Relaxed structures: I41md NbP(001) on P42/mnm ZnSb2O6(100)

4 cells of NbP(001) on 1 of ZnSb2O6(100), with [1-10] along [010]; the film is strained by −1.0% and −1.4% in the plane and +1.2% along its normal. The learned potential PET-MAD placed the film on the substrate, for up to three pairs of terminations. DFT then relaxed up to 6 Å on each side of the interface, with the rest of the substrate held and the rest of the film rigid, and the same atoms of each slab alone.

The interface (20 Nb, 48 O, 20 P, 16 Sb and 8 Zn atoms), relaxed in r2SCAN+rVV10:
112
Lattice="4.6675 0 0 0 9.299 0 0 0 46.08" pbc="T T F"
O 2.943 2.947 6.751
O 2.948 6.352 6.753
O 3.112 0 6.914
Zn 2.572 4.65 7.59
Sb 2.387 1.566 7.901
Sb 2.388 7.731 7.9
O 1.287 0 8.616
O 1.242 3.003 8.694
O 1.242 6.295 8.692
O 3.711 4.65 9.319
O 3.666 1.577 9.365
O 3.665 7.724 9.365
Sb 4.65 3.098 10.2
Sb 4.65 6.203 10.199
Zn 0.031 0.002 10.253
O 0.945 1.612 11.122
O 0.886 4.651 11.071
O 0.945 7.689 11.121
O 3.271 3.051 11.633
O 3.272 6.248 11.634
O 3.228 0.001 11.677
Sb 2.334 1.559 12.551
Zn 2.334 4.65 12.551
Sb 2.334 7.74 12.551
O 1.449 0 13.436
O 1.404 3.04 13.481
O 1.404 6.259 13.481
O 3.737 1.609 13.955
O 3.783 4.65 14
O 3.737 7.689 13.955
Zn 0 0 14.885
Sb 0 3.091 14.885
Sb 0 6.208 14.885
O 0.93 1.609 15.815
O 0.885 4.65 15.77
O 0.93 7.689 15.815
O 3.218 0 16.334
O 3.264 3.04 16.289
O 3.264 6.259 16.289
Sb 2.334 1.559 17.219
Zn 2.334 4.65 17.219
Sb 2.334 7.74 17.219
O 1.449 0 18.103
O 1.404 3.04 18.149
O 1.404 6.259 18.149
O 3.737 1.609 18.623
O 3.737 7.689 18.623
O 3.783 4.65 18.668
Zn 0 0 19.553
Sb 0 3.091 19.553
Sb 0 6.208 19.553
O 0.916 1.616 20.505
O 0.881 4.65 20.462
O 0.915 7.683 20.508
O 3.265 3.05 20.975
O 3.261 6.253 20.974
O 3.212 9.297 20.962
Sb 2.353 1.55 21.861
Zn 2.309 4.655 21.915
Sb 2.35 7.749 21.869
O 1.475 0.005 22.755
O 1.459 2.978 22.906
O 1.453 6.328 22.919
O 3.94 4.668 23.192
O 3.742 1.54 23.296
O 3.744 7.773 23.298
Zn 0.071 0.01 24.14
Sb 4.63 3.103 24.194
Sb 4.639 6.245 24.233
O 1.592 4.648 25.04
O 0.976 7.996 25.436
O 0.996 1.227 25.515
Nb 2.188 4.647 26.813
Nb 1.953 9.254 26.82
Nb 4.485 2.303 26.932
Nb 4.521 7.031 26.976
P 4.556 4.642 27.838
P 4.306 0.028 27.919
P 2.168 2.357 27.89
P 2.176 6.94 27.897
Nb 0.975 1.151 29.784
Nb 3.348 3.465 29.794
Nb 0.986 5.797 29.79
Nb 3.299 8.119 29.807
P 3.308 1.155 30.776
P 1.007 3.476 30.773
P 3.32 5.782 30.769
P 0.971 8.128 30.772
Nb 2.151 2.307 32.693
Nb 4.485 4.632 32.693
Nb 2.151 6.956 32.693
Nb 4.485 9.281 32.693
P 4.486 2.307 33.658
P 2.153 4.631 33.658
P 4.486 6.956 33.658
P 2.153 9.281 33.658
Nb 3.322 1.143 35.557
Nb 0.989 3.468 35.557
Nb 3.322 5.793 35.557
Nb 0.989 8.117 35.557
P 0.988 1.143 36.544
P 3.322 3.468 36.544
P 0.988 5.793 36.544
P 3.322 8.117 36.544
Nb 4.489 2.303 38.483
Nb 2.155 4.627 38.483
Nb 4.489 6.952 38.483
Nb 2.155 9.277 38.483
P 2.153 2.302 39.397
P 4.487 4.627 39.397
P 2.153 6.952 39.397
P 4.487 9.277 39.397

The strained slab of I41md NbP(001) alone (20 Nb and 20 P atoms), relaxed in r2SCAN+rVV10:
40
Lattice="4.6675 0 0 0 9.299 0 0 0 25.6" pbc="T T F"
Nb 2.219 -0.001 6.582
Nb 4.553 2.324 6.582
Nb 2.219 4.649 6.582
Nb 4.553 6.974 6.582
P 4.553 -0.001 7.444
P 2.219 2.324 7.444
P 4.553 4.649 7.444
P 2.219 6.974 7.444
Nb 1.053 1.162 9.354
Nb 3.386 3.486 9.354
Nb 1.053 5.811 9.354
Nb 3.386 8.136 9.354
P 3.386 1.162 10.329
P 1.052 3.486 10.329
P 3.386 5.811 10.329
P 1.052 8.136 10.329
Nb 4.553 -0.001 12.233
Nb 2.219 2.324 12.233
Nb 4.553 4.649 12.233
Nb 2.219 6.974 12.233
P 4.555 2.324 13.198
P 2.221 4.649 13.198
P 4.555 6.973 13.198
P 2.221 9.298 13.198
Nb 3.39 1.16 15.098
Nb 1.057 3.485 15.098
Nb 3.39 5.81 15.098
Nb 1.057 8.135 15.098
P 1.057 1.16 16.084
P 3.39 3.485 16.084
P 1.057 5.81 16.084
P 3.39 8.134 16.084
Nb 4.557 2.32 18.024
Nb 2.223 4.644 18.024
Nb 4.557 6.969 18.024
Nb 2.223 9.294 18.024
P 2.222 2.32 18.937
P 4.555 4.644 18.937
P 2.222 6.969 18.937
P 4.555 9.294 18.937
